Relaxed point defects in Ba8AuSb5 (I-4)

Each is one defect in a periodic cell, named by the atoms that it adds and removes. Nearby atoms may have rearranged, and its site needn't be the most stable one. Unless it was free, the lattice is the bulk crystal's, which may come from another functional.

Pt in place of one Au atom (Au3Ba32PtSb20, charge +1), relaxed in r2SCAN+rVV10:
56
Lattice="0 10.4113 -10.387 10.4113 0 -10.387 -10.4113 0 -10.387" pbc="T T T"
Ba -0.805 8.51 -27.967
Sb 2.574 9.121 -27.265
Sb -1.403 7.744 -24.704
Ba 1.956 9.753 -23.99
Ba -4.421 7.192 -22.632
Sb 2.669 6.616 -22.241
Ba 0.999 2.963 -21.462
Sb -2.214 4.085 -21.484
Ba -0.651 7.228 -21.477
Ba 3.535 9.684 -20.253
Ba -7.179 9.696 -20.239
Sb 3.89 2.649 -19.384
Sb 6.481 7.814 -19.399
Sb -3.98 7.851 -19.359
Sb -0.463 4.891 -18.987
Ba 3.159 5.976 -18.974
Ba -7.195 6.042 -18.799
Ba -3.762 4.43 -18.441
Ba -0.892 8.434 -17.654
Ba 0.691 1.794 -17.627
Sb 2.505 8.945 -16.987
Sb -2.691 1.306 -16.827
Ba -6.078 1.675 -16.099
Ba 4.432 1.832 -16.081
Ba -4.484 8.646 -16.061
Ba 5.931 8.564 -16.083
Au -5.232 5.18 -15.434
Au 5.328 5.182 -15.252
Ba -8.654 6.013 -15.111
Ba -1.804 4.323 -14.994
Ba 8.668 4.353 -14.957
Ba 1.909 6.013 -14.942
Sb -1.327 7.656 -14.368
Sb 1.353 2.708 -14.327
Ba -1.925 0.71 -13.569
Ba 1.845 9.651 -13.593
Sb -5.272 0.018 -12.945
Sb 5.34 0.139 -12.927
Ba -5.935 3.377 -12.376
Ba -4.363 7.13 -12.336
Ba 4.57 3.404 -12.236
Sb -2.599 3.875 -11.71
Sb 2.614 6.538 -11.716
Ba 0.763 3.496 -10.963
Ba -0.74 7.156 -10.923
Pt 0.016 10.324 -10.538
Au 0.021 0.1 -10.423
Ba -3.489 0.784 -9.809
Ba 7.296 0.752 -9.829
Sb 3.804 2.619 -9.036
Ba -3.33 4.462 -8.394
Sb -0.051 5.203 -7.795
Ba 0.715 1.864 -7.256
Sb -2.607 1.305 -6.482
Sb 1.352 2.625 -4.002
Ba -1.739 0.59 -3.208

Pt in place of one Au atom (Au3Ba32PtSb20, charge +3), relaxed in r2SCAN+rVV10:
56
Lattice="0 10.4113 -10.387 10.4113 0 -10.387 -10.4113 0 -10.387" pbc="T T T"
Ba -0.792 8.51 -27.941
Sb -1.365 7.835 -24.603
Ba 1.949 9.716 -23.922
Ba -4.408 7.22 -22.626
Sb 2.577 6.536 -22.04
Sb -2.384 3.924 -21.59
Ba 1.004 2.949 -21.47
Ba -0.74 7.073 -21.335
Ba -7.033 9.652 -20.246
Ba 3.5 9.672 -20.222
Sb 3.922 2.628 -19.388
Sb -3.792 7.968 -19.408
Sb 6.52 7.848 -19.331
Sb -1.113 3.821 -18.902
Ba -7.402 6.035 -18.776
Ba 3.403 5.988 -18.837
Ba -4.194 4.72 -18.564
Ba 1.058 1.543 -17.601
Ba -0.861 8.743 -17.571
Sb -2.476 1.813 -17.167
Sb 2.544 8.922 -16.945
Sb -7.766 8.997 -16.837
Ba -6.05 1.682 -16.159
Ba -4.428 8.639 -16.055
Ba 4.497 1.798 -16.046
Ba 5.87 8.388 -16.006
Au -5.279 5.22 -15.415
Au 5.288 5.131 -15.312
Ba 8.686 4.408 -15.003
Ba -1.825 4.522 -14.999
Ba -8.635 6.032 -14.993
Ba 1.886 6.032 -14.901
Sb 1.356 2.696 -14.357
Sb -1.299 7.776 -14.342
Ba -1.843 0.857 -13.708
Ba 1.87 9.681 -13.561
Sb -5.163 0.063 -13.08
Sb 5.313 0.075 -12.936
Ba -5.934 3.368 -12.384
Ba 4.517 3.349 -12.272
Ba -4.413 7.139 -12.289
Sb -2.595 3.93 -11.757
Sb 2.655 6.543 -11.694
Ba 0.733 3.493 -10.996
Ba -0.716 7.205 -10.932
Pt 0.136 10.298 -10.502
Au 0.011 0.059 -10.424
Ba 7.325 0.696 -9.946
Ba -3.416 0.862 -9.889
Sb 3.703 2.605 -9.074
Ba -3.322 4.449 -8.438
Sb -0.123 5.237 -7.749
Ba 0.729 1.938 -7.264
Sb -2.594 1.372 -6.495
Sb 1.391 2.639 -4.02
Ba -1.766 0.697 -3.218

Pt in place of one Au atom (Au3Ba32PtSb20, charge -1), relaxed in r2SCAN+rVV10:
56
Lattice="0 10.4113 -10.387 10.4113 0 -10.387 -10.4113 0 -10.387" pbc="T T T"
Ba -0.746 8.579 -27.961
Sb -1.332 7.816 -24.636
Ba 1.903 9.663 -23.976
Ba -4.436 7.132 -22.725
Sb 2.614 6.547 -22.125
Ba 0.718 3.211 -21.302
Ba -0.75 6.939 -21.326
Pt 0.009 0.021 -20.691
Ba -7.21 9.71 -20.267
Ba 3.478 9.663 -20.244
Sb 3.892 2.607 -19.411
Sb -3.87 7.821 -19.434
Sb 6.526 7.83 -19.409
Ba -3.335 4.432 -18.831
Ba -7.071 6.006 -18.826
Ba 3.299 5.968 -18.834
Sb -0.005 5.185 -18.205
Ba 0.75 1.861 -17.584
Ba -0.763 8.519 -17.576
Sb -2.647 1.36 -16.888
Sb -7.761 9.08 -16.886
Sb 2.612 9.087 -16.919
Ba -6.007 1.797 -16.118
Ba 4.428 1.792 -16.102
Ba -4.401 8.638 -16.112
Ba 5.986 8.644 -16.1
Au -5.203 5.219 -15.551
Au 5.205 5.22 -15.552
Ba -1.788 4.429 -15.07
Ba 8.618 4.45 -15.083
Ba -8.618 6.01 -15.071
Ba 1.797 5.986 -15.077
Sb 1.339 2.621 -14.253
Sb -9.071 2.658 -14.284
Sb -1.335 7.781 -14.274
Ba -1.896 0.775 -13.592
Ba 1.859 9.688 -13.598
Sb -5.235 0.021 -12.968
Sb 5.242 0.001 -12.967
Ba -6.002 3.342 -12.345
Ba 4.44 3.303 -12.343
Ba -4.397 7.088 -12.341
Sb 7.812 3.89 -11.758
Sb 2.605 6.545 -11.753
Sb -2.608 3.89 -11.739
Ba 0.755 3.511 -10.949
Ba -0.707 7.248 -10.905
Au 0.003 0.014 -10.369
Ba 7.219 0.729 -9.881
Ba -3.47 0.768 -9.857
Sb 3.874 2.617 -9.053
Ba -3.292 4.471 -8.451
Sb 0.01 5.255 -7.814
Ba 0.768 1.92 -7.198
Sb -2.607 1.353 -6.531
Ba -1.849 0.755 -3.212

Pt in place of one Au atom (Au3Ba32PtSb20, charge +2, atomic moments summing to 0.4 μB), loosely relaxed in r2SCAN+rVV10:
56
Lattice="0 10.4113 -10.387 10.4113 0 -10.387 -10.4113 0 -10.387" pbc="T T T"
Ba -0.794 8.535 -27.934
Sb -1.342 7.835 -24.609
Ba 1.945 9.708 -23.927
Ba -4.401 7.181 -22.638
Sb 2.583 6.539 -22.057
Sb -2.447 3.976 -21.768
Ba 0.969 3 -21.467
Ba -0.746 7.042 -21.34
Ba -7.055 9.67 -20.261
Ba 3.517 9.681 -20.236
Sb 3.914 2.632 -19.387
Sb -3.808 7.955 -19.408
Sb 6.533 7.871 -19.35
Sb -1.143 3.763 -18.905
Ba -7.364 6.043 -18.795
Ba 3.394 5.99 -18.845
Ba -4.151 4.677 -18.578
Ba 1.043 1.575 -17.573
Ba -0.858 8.718 -17.578
Sb -2.499 1.682 -17.021
Sb 2.553 8.938 -16.954
Sb -7.764 9.013 -16.846
Ba -6.032 1.685 -16.15
Ba -4.427 8.642 -16.062
Ba 4.509 1.82 -16.042
Ba 5.905 8.453 -16.018
Au -5.261 5.215 -15.425
Au 5.285 5.165 -15.342
Ba 8.666 4.41 -14.976
Ba -1.809 4.476 -15.005
Ba -8.629 6.026 -15.015
Ba 1.889 6.016 -14.918
Sb -9.012 2.638 -14.401
Sb -1.304 7.755 -14.352
Sb 1.368 2.687 -14.323
Ba -1.858 0.824 -13.637
Ba 1.855 9.678 -13.567
Sb -5.188 0.041 -13.036
Sb 5.308 0.062 -12.938
Ba -5.942 3.361 -12.376
Ba 4.523 3.341 -12.271
Ba -4.408 7.132 -12.294
Sb -2.601 3.935 -11.74
Sb 2.648 6.543 -11.708
Ba 0.735 3.497 -10.985
Ba -0.717 7.215 -10.935
Pt 0.131 10.316 -10.552
Au 0.012 0.048 -10.409
Ba 7.363 0.781 -9.899
Ba -3.423 0.858 -9.867
Sb 3.692 2.607 -9.063
Ba -3.315 4.468 -8.421
Sb -0.103 5.257 -7.767
Ba 0.733 1.946 -7.255
Sb -2.588 1.365 -6.495
Ba -1.775 0.704 -3.208

Sn in place of one Sb atom (Au4Ba32Sb19Sn, charge +3), relaxed in r2SCAN+rVV10:
56
Lattice="0 10.4113 -10.387 10.4113 0 -10.387 -10.4113 0 -10.387" pbc="T T T"
Ba -0.836 8.289 -27.948
Sb -1.365 7.834 -24.653
Ba 1.847 9.71 -24.043
Ba -4.46 7.122 -22.748
Sb 2.51 6.598 -22.068
Sb -2.578 3.914 -22.044
Ba -0.824 7.075 -21.454
Ba 0.729 3.453 -21.351
Ba 3.378 9.737 -20.31
Ba -6.917 9.573 -20.224
Sb 6.611 7.871 -19.483
Sb -3.742 7.777 -19.408
Sb 3.517 2.657 -19.283
Ba 3.627 6.307 -18.852
Ba -3.543 4.368 -18.817
Ba -7.158 5.945 -18.716
Ba 0.525 1.162 -17.772
Ba -0.81 8.675 -17.544
Sn 1.859 4.117 -17.24
Sb -2.746 1.426 -16.945
Sb -7.806 8.962 -16.898
Sb 2.578 9.127 -16.943
Ba -6.071 1.832 -16.102
Ba 4.476 1.755 -16.087
Ba -4.436 8.601 -16.101
Ba 5.977 8.686 -16.11
Au 5.027 5.213 -15.737
Au -5.24 5.196 -15.576
Ba 8.484 4.463 -15.058
Ba -1.847 4.414 -15.037
Ba -8.677 5.972 -15.017
Ba 1.882 6.326 -14.821
Sb 1.333 2.75 -14.63
Sb -1.359 7.763 -14.314
Sb -9.128 2.664 -14.217
Ba -1.972 0.775 -13.688
Ba 1.861 9.768 -13.566
Sb 5.16 0.05 -13.001
Sb -5.245 0.052 -12.917
Ba 4.47 3.39 -12.392
Ba -4.482 7.132 -12.398
Ba -6.053 3.35 -12.268
Sb -2.624 3.858 -11.744
Sb 2.598 6.597 -11.581
Ba 0.793 3.464 -11.017
Ba -0.814 6.997 -10.949
Au 0.012 10.376 -10.576
Au 0.005 0.057 -10.476
Ba -3.314 0.733 -9.892
Ba 6.984 0.789 -9.909
Sb 3.833 2.622 -9.099
Ba -3.33 4.417 -8.417
Sb -0.048 5.131 -7.837
Ba 0.763 1.925 -7.159
Sb -2.609 1.316 -6.565
Ba -1.91 0.766 -3.247

Sn in place of one Sb atom (Au4Ba32Sb19Sn, charge +2, atomic moments summing to 0.4 μB), relaxed in r2SCAN+rVV10:
56
Lattice="0 10.4113 -10.387 10.4113 0 -10.387 -10.4113 0 -10.387" pbc="T T T"
Ba -0.755 8.518 -27.973
Sb 2.586 9.23 -27.227
Sb -1.363 7.706 -24.661
Ba 1.783 9.714 -23.903
Sb -5.276 10.382 -23.342
Ba -4.442 7.072 -22.742
Sb 2.6 6.586 -22.105
Ba 0.84 3.413 -21.285
Ba -0.767 6.968 -21.324
Au -10.383 10.404 -20.737
Au 0.056 10.379 -20.738
Ba 3.43 9.634 -20.217
Ba -7.018 9.658 -20.218
Sb 6.594 7.725 -19.509
Sb -3.873 7.776 -19.416
Ba -3.274 4.389 -18.935
Ba 3.37 5.959 -18.81
Ba -7.033 6.021 -18.725
Sb 0.042 5.197 -18.196
Ba -0.749 8.541 -17.62
Ba 0.748 1.962 -17.415
Sb -2.596 1.291 -16.961
Sb 2.633 9.049 -16.891
Ba 4.606 1.859 -16.217
Ba 5.981 8.542 -16.166
Ba -5.964 1.734 -16.088
Ba -4.446 8.678 -16.133
Au -5.382 5.286 -15.496
Ba -2.127 4.63 -15.391
Au 5.106 5.172 -15.439
Ba 8.592 4.406 -15.102
Ba 1.64 6.038 -15.052
Ba -8.674 6.038 -15.015
Sb -1.383 7.845 -14.274
Sb -9.011 2.64 -14.197
Ba -2.089 0.539 -13.687
Sn 0.434 2.883 -13.745
Ba 1.861 9.648 -13.586
Sb 5.138 0.103 -13.037
Ba -5.886 3.351 -12.43
Ba -4.49 7.235 -12.435
Ba 4.484 3.358 -12.297
Sb -2.064 3.653 -12.048
Sb 7.862 3.838 -11.77
Sb 2.614 6.472 -11.706
Ba -0.725 6.934 -11.007
Ba 1.028 3.386 -10.449
Ba -3.327 0.655 -9.921
Ba 7.055 0.717 -9.901
Sb -6.402 2.613 -9.12
Sb 4.023 2.58 -8.975
Ba -3.156 4.354 -8.629
Sb 0.037 5.21 -7.724
Ba 0.839 1.852 -7.023
Sb -2.559 1.338 -6.601
Ba -1.882 0.794 -3.246

Sn in place of one Sb atom (Au8Ba64Sb39Sn, charge -1), relaxed in r2SCAN+rVV10:
112
Lattice="10.4113 -10.4113 10.387 10.4113 10.4113 10.387 -10.4113 -10.4113 10.387" pbc="T T T"
Au -0.001 -0.001 0.012
Ba -0.752 -1.873 3.223
Sb 2.643 -1.366 3.836
Ba 4.394 1.771 4.671
Au -5.201 -5.203 5.208
Au 5.206 -5.209 5.206
Au 5.188 5.189 5.21
Ba 1.792 -4.414 5.719
Sb -1.331 -2.625 6.522
Ba 1.894 -0.773 7.14
Sb 5.226 -0.015 7.786
Ba -5.969 -7.085 8.411
Ba 4.444 -7.094 8.413
Ba 5.973 -3.326 8.418
Ba 4.421 3.316 8.402
Sb -2.584 -6.531 9.052
Sb 7.828 -6.538 9.054
Sb 2.588 -3.882 9.059
Sb 7.832 3.876 9.05
Ba 0.779 -7 9.864
Ba -0.776 -3.399 9.864
Ba 9.63 -3.413 9.864
Ba 9.629 7.006 9.861
Au 0.001 -10.416 10.403
Au 10.412 0 10.4
Ba -3.413 -9.626 10.908
Ba 7.001 -9.629 10.905
Ba 3.388 -0.769 10.888
Ba 6.993 0.784 10.906
Sb -6.524 -7.826 11.704
Sb 3.878 -7.824 11.717
Sb 6.528 -2.585 11.719
Sb 3.884 2.59 11.731
Ba 7.091 4.437 12.349
Ba -3.326 -5.972 12.358
Ba 7.093 -5.975 12.365
Ba 3.325 -4.435 12.359
Sb -0.001 -5.203 12.979
Sb 10.405 -5.197 12.974
Sb 10.411 5.208 12.978
Ba -0.761 -12.296 13.6
Ba 0.762 -8.526 13.608
Ba 11.173 -8.531 13.615
Ba -0.763 -1.875 13.598
Ba 9.648 -1.887 13.611
Ba 11.172 1.886 13.61
Sb 2.625 -11.741 14.247
Sb -2.619 -9.082 14.243
Sb 7.768 -9.085 14.232
Sb 2.622 -1.327 14.24
Sb 13.033 -1.327 14.239
Sb 7.787 1.327 14.248
Ba -4.414 -12.204 15.057
Ba 5.996 -12.194 15.057
Ba 4.421 -8.61 15.06
Ba 5.986 -1.802 15.058
Ba 4.42 1.791 15.059
Ba 14.836 1.788 15.057
Au 5.211 -5.21 15.59
Ba 1.796 -14.836 16.101
Ba -1.805 -5.985 16.101
Ba 8.633 -6.001 16.102
Ba 1.794 -4.426 16.098
Ba 12.201 -4.441 16.119
Ba 8.622 4.422 16.101
Sb -1.324 -13.036 16.908
Sb 1.32 -7.792 16.911
Sn 11.735 -7.798 16.908
Sb -1.323 -2.616 16.907
Sb 9.082 -2.609 16.915
Sb 11.741 2.619 16.912
Ba 1.889 -11.18 17.546
Ba -1.881 -9.646 17.545
Ba 8.551 -9.625 17.542
Ba 1.883 -0.771 17.543
Ba 12.294 -0.78 17.543
Ba 8.524 0.768 17.549
Sb 5.204 -10.411 18.173
Sb 5.204 0.002 18.175
Sb 15.618 -0.004 18.171
Ba 5.97 -13.73 18.8
Ba 4.439 -7.094 18.799
Ba 5.973 -3.325 18.799
Ba 16.379 -3.331 18.8
Sb 2.587 -14.293 19.444
Sb 2.581 -3.877 19.435
Sb 7.803 -6.528 19.453
Sb 13 -3.852 19.457
Ba 11.191 -6.997 20.225
Ba 9.633 -3.424 20.243
Ba 0.783 -17.425 20.27
Ba 0.781 -6.999 20.25
Au 10.411 -10.398 20.755
Ba 3.418 -11.203 21.295
Ba 7.007 -9.626 21.287
Ba 3.41 -0.782 21.291
Ba 13.831 -0.783 21.299
Sb 6.53 -12.997 22.103
Sb 3.879 -7.835 22.105
Sb 6.539 -2.581 22.102
Sb 16.951 -2.588 22.105
Ba 7.086 -5.969 22.745
Ba 3.324 -4.445 22.734
Ba 13.729 -4.436 22.74
Ba 3.311 -14.861 22.761
Sb 10.408 -5.203 23.366
Ba 11.174 -8.525 23.977
Sb 7.787 -9.084 24.633
Ba 5.985 -12.227 25.446
Ba 8.62 -5.995 26.492
Sb 11.738 -7.793 27.297
Ba 8.526 -9.647 27.931

Sn in place of one Sb atom (Au8Ba64Sb39Sn, charge +1, atomic moments summing to 0.9 μB), relaxed in r2SCAN+rVV10:
112
Lattice="10.4113 -10.4113 10.387 10.4113 10.4113 10.387 -10.4113 -10.4113 10.387" pbc="T T T"
Ba -0.772 -1.878 3.241
Sb 2.604 -1.284 3.885
Ba 4.489 1.811 4.627
Au 5.203 -5.195 5.208
Ba 1.789 -4.443 5.701
Sb -1.344 -2.637 6.532
Ba 1.845 -0.871 7.218
Sb 5.148 0.047 7.764
Ba -5.969 -7.084 8.404
Ba 4.439 -7.09 8.418
Ba 5.969 -3.301 8.409
Ba 4.497 3.367 8.439
Sb -2.582 -6.542 9.052
Sb 7.823 -6.531 9.052
Sb 2.586 -3.879 9.05
Sb 7.844 3.884 9.057
Ba 0.784 -7.004 9.867
Ba -0.795 -3.426 9.872
Ba 9.62 -3.406 9.866
Ba 9.629 7.004 9.87
Au 10.417 -10.395 10.411
Au 0 -0.009 10.371
Au 10.41 0.004 10.403
Ba -3.405 -9.633 10.891
Ba 7.006 -9.621 10.922
Ba 3.407 -0.763 10.917
Ba 7.007 0.791 10.912
Sb -6.529 -7.822 11.695
Sb 3.887 -7.828 11.728
Sb 6.538 -2.574 11.713
Sb 3.885 2.596 11.732
Ba 7.082 -5.962 12.34
Ba -3.314 -5.969 12.351
Ba 3.319 -4.432 12.358
Ba 7.101 4.451 12.367
Sb 0.003 -5.205 12.982
Sb 10.407 -5.209 12.997
Sb 10.415 5.214 12.997
Ba 11.213 -8.526 13.528
Ba -0.772 -12.294 13.608
Ba 0.785 -8.523 13.613
Ba -0.77 -1.884 13.606
Ba 9.634 -1.867 13.598
Ba 11.179 1.894 13.613
Sb 2.618 -11.744 14.244
Sb -2.598 -9.086 14.234
Sb 2.617 -1.326 14.247
Sb 13.029 -1.325 14.247
Sb 7.79 1.337 14.243
Sb 7.829 -9.056 14.281
Ba -4.429 -12.2 15.053
Ba 5.983 -12.207 15.066
Ba 4.427 -8.62 15.066
Ba 5.984 -1.775 15.051
Ba 4.424 1.799 15.061
Ba 14.833 1.803 15.064
Au 5.202 -15.612 15.595
Au 5.169 -5.184 15.573
Au 15.606 -5.201 15.593
Ba 12.201 -4.359 16.042
Ba 1.79 -14.825 16.106
Ba -1.797 -5.974 16.095
Ba 8.521 -5.931 16.069
Ba 1.778 -4.416 16.107
Ba 8.619 4.419 16.103
Sb -1.353 -13.019 16.918
Sb 1.336 -7.79 16.922
Sb -1.332 -2.612 16.919
Sb 9.073 -2.608 16.905
Sb 11.745 2.621 16.918
Sn 11.79 -7.829 16.953
Ba 1.874 -11.176 17.549
Ba 8.526 0.773 17.545
Ba 8.489 -9.676 17.595
Ba -1.891 -9.632 17.553
Ba 1.886 -0.761 17.552
Ba 12.293 -0.755 17.556
Sb 5.191 -10.411 18.181
Sb 5.207 0.004 18.184
Sb 15.614 -0.001 18.19
Ba 5.965 -13.736 18.807
Ba 4.444 -7.082 18.804
Ba 5.966 -3.309 18.806
Ba 16.389 -3.31 18.801
Sb 2.575 -14.281 19.443
Sb 7.863 -6.545 19.417
Sb 2.585 -3.871 19.444
Sb 12.984 -3.934 19.403
Ba 0.786 -17.39 20.231
Ba 9.624 -3.42 20.235
Ba 0.795 -6.994 20.259
Ba 11.201 -7.017 20.368
Au 10.418 -0.012 20.777
Ba 3.406 -11.189 21.294
Ba 6.997 -9.637 21.307
Ba 3.416 -0.784 21.297
Ba 13.823 -0.781 21.292
Sb 6.529 -12.997 22.109
Sb 3.887 -7.816 22.11
Sb 6.538 -2.588 22.11
Sb 16.941 -2.574 22.109
Ba 3.325 -14.853 22.739
Ba 7.092 -5.974 22.735
Ba 3.319 -4.433 22.748
Ba 13.739 -4.431 22.743
Sb 10.412 -5.206 23.37
Ba 11.182 -8.539 24.026
Sb 7.788 -9.072 24.637
Ba 5.991 -12.204 25.445
Ba 8.609 -5.984 26.494
Sb 11.747 -7.783 27.305
Ba 8.521 -9.639 27.941

Sn in place of one Sb atom (Au8Ba64Sb39Sn, atomic moments summing to 0.4 μB), relaxed in r2SCAN+rVV10:
112
Lattice="10.4113 -10.4113 10.387 10.4113 10.4113 10.387 -10.4113 -10.4113 10.387" pbc="T T T"
Ba -0.763 -1.867 3.225
Sb 2.61 -1.288 3.887
Ba 4.465 1.802 4.667
Au -5.205 -5.203 5.209
Au 5.205 -5.204 5.206
Ba 1.79 -4.416 5.714
Sb -1.331 -2.623 6.527
Ba 1.888 -0.796 7.216
Sb 5.218 -0.005 7.792
Ba -5.967 -7.087 8.413
Ba 4.443 -7.092 8.411
Ba 5.971 -3.324 8.414
Ba 4.472 3.318 8.425
Sb 7.829 -6.535 9.047
Sb -2.583 -6.534 9.053
Sb 2.585 -3.878 9.055
Sb 7.848 3.871 9.054
Ba 0.781 -7.004 9.866
Ba -0.788 -3.41 9.87
Ba 9.627 -3.403 9.86
Ba 9.625 7.008 9.867
Au -0.001 -10.419 10.396
Au 10.412 -10.403 10.405
Au 0.004 -0.004 10.38
Au 10.414 0.004 10.4
Ba -3.416 -9.627 10.903
Ba 6.999 -9.631 10.906
Ba 3.41 -0.773 10.913
Ba 7 0.782 10.908
Sb -6.529 -7.822 11.714
Sb 3.875 -7.83 11.712
Sb 6.527 -2.584 11.719
Sb 3.889 2.589 11.735
Ba 7.085 -5.973 12.341
Ba -3.321 -5.971 12.355
Ba 3.32 -4.436 12.361
Ba 7.095 4.437 12.356
Sb -0.002 -5.204 12.983
Sb 10.401 -5.19 12.958
Sb 10.415 5.215 12.978
Ba -0.763 -12.298 13.597
Ba 0.77 -8.524 13.608
Ba 11.173 -8.491 13.586
Ba -0.764 -1.878 13.598
Ba 9.639 -1.87 13.597
Ba 11.174 1.891 13.606
Sb 2.623 -11.743 14.24
Sb -2.607 -9.081 14.239
Sb 7.786 -9.077 14.242
Sb 2.621 -1.329 14.248
Sb 13.032 -1.326 14.238
Sb 7.788 1.333 14.247
Ba -4.421 -12.206 15.065
Ba 5.991 -12.208 15.056
Ba 4.419 -8.614 15.057
Ba 5.986 -1.794 15.06
Ba 4.423 1.799 15.067
Ba 14.834 1.795 15.06
Au 5.179 -5.2 15.574
Au 15.606 -5.211 15.589
Ba 12.195 -4.404 16.048
Ba 1.793 -14.834 16.099
Ba -1.793 -5.984 16.099
Ba 8.569 -5.981 16.069
Ba 1.784 -4.418 16.103
Ba 8.619 4.422 16.105
Sb -1.323 -13.035 16.903
Sb 1.327 -7.787 16.913
Sn 11.748 -7.787 16.942
Sb -1.326 -2.616 16.911
Sb 9.078 -2.613 16.905
Sb 11.74 2.621 16.911
Ba 1.885 -11.181 17.543
Ba -1.876 -9.646 17.549
Ba 12.291 -0.775 17.541
Ba 8.524 0.771 17.546
Ba 8.512 -9.642 17.558
Ba 1.882 -0.77 17.551
Sb 5.199 -10.411 18.18
Sb 5.202 0.002 18.171
Sb 15.612 -0.006 18.168
Ba 5.968 -13.736 18.797
Ba 4.444 -7.085 18.797
Ba 5.962 -3.316 18.799
Ba 16.379 -3.331 18.789
Sb 2.582 -14.285 19.436
Sb 7.834 -6.527 19.43
Sb 2.579 -3.87 19.443
Sb 12.984 -3.922 19.409
Ba 0.786 -17.409 20.245
Ba 9.624 -3.417 20.238
Ba 0.793 -6.998 20.254
Ba 11.191 -7.021 20.312
Ba 3.416 -11.195 21.29
Ba 7.003 -9.631 21.297
Ba 3.407 -0.775 21.305
Ba 13.822 -0.786 21.289
Sb 6.526 -12.996 22.101
Sb 3.883 -7.821 22.107
Sb 6.527 -2.585 22.108
Sb 16.939 -2.59 22.099
Ba 3.323 -14.853 22.737
Ba 7.088 -5.974 22.738
Ba 3.322 -4.43 22.744
Ba 13.735 -4.439 22.736
Sb 10.413 -5.213 23.365
Ba 11.176 -8.541 24.011
Sb 7.786 -9.083 24.634
Ba 5.989 -12.219 25.444
Ba 8.621 -5.992 26.489
Sb 11.741 -7.792 27.301
Ba 8.524 -9.646 27.934

One Ba vacancy (Au5Ba39Sb25), relaxed in r2SCAN+rVV10:
69
Lattice="0 0 -10.387 -5.2057 15.617 15.5804 15.617 5.2057 -15.5804" pbc="T T T"
Ba 13.864 9.545 -20.283
Ba 13.613 5.775 -18.898
Sb 10.369 5.162 -18.218
Sb 13.402 8.673 -16.826
Ba 8.528 4.419 -15.097
Ba 12.156 5.787 -15.07
Sb 9.203 7.809 -14.327
Sb 11.844 12.96 -14.25
Ba 8.582 11.177 -13.65
Ba 12.36 9.611 -13.575
Ba 6.096 7.168 -12.347
Ba 4.077 3.447 -12.156
Sb 7.734 3.906 -11.77
Sb 13.13 6.547 -11.82
Ba 9.694 6.943 -10.979
Ba 11.246 13.783 -10.915
Ba 9.593 17.269 -10.926
Au 10.497 10.348 -10.353
Ba 7.043 11.216 -9.879
Sb 4.003 2.626 -8.962
Sb 6.665 7.867 -9.03
Ba 0.512 2.331 -8.944
Ba 7.069 4.458 -8.462
Ba 3.343 6.015 -8.39
Ba 7.095 14.814 -8.42
Sb 10.432 15.622 -7.791
Ba 9.754 8.518 -7.247
Ba 9.705 19.027 -7.207
Ba 11.278 12.387 -7.143
Sb 7.861 11.724 -6.557
Sb 2.65 9.108 -6.478
Ba 4.336 1.79 -5.763
Ba 5.946 18.952 -5.77
Ba 6.032 8.642 -5.716
Ba 4.45 12.214 -5.702
Au 5.104 5.217 -5.173
Au 5.197 15.609 -5.151
Ba 8.646 14.788 -4.685
Ba 1.779 6.095 -4.552
Sb 1.335 13.093 -3.879
Sb 9.045 18.105 -3.907
Sb -1.304 7.751 -3.784
Ba 1.936 9.735 -3.164
Sb 5.276 10.484 -2.604
Sb 0.464 2.935 -2.265
Ba 4.443 13.759 -1.951
Ba 5.922 17.456 -1.988
Sb 2.823 6.814 -1.325
Sb 7.863 14.223 -1.344
Sb 2.515 16.971 -1.339
Ba -0.452 6.433 -0.591
Ba 0.76 13.84 -0.531
Au 10.268 20.452 -0.246
Au 0.061 10.436 0.017
Ba -3.373 11.172 0.513
Ba 3.482 9.702 0.585
Sb 6.446 18.129 1.327
Sb 3.867 13.071 1.366
Ba 3.203 16.427 1.959
Sb -0.195 15.752 2.59
Sb 0.049 5.3 2.857
Ba -0.732 8.583 3.224
Ba 0.74 12.4 3.209
Sb -2.628 11.762 3.854
Ba 1.757 16.458 5.699
Ba -1.826 14.856 5.756
Ba -1.866 11.174 7.167
Sb -2.581 14.292 9.109
Ba -3.486 14.865 12.41
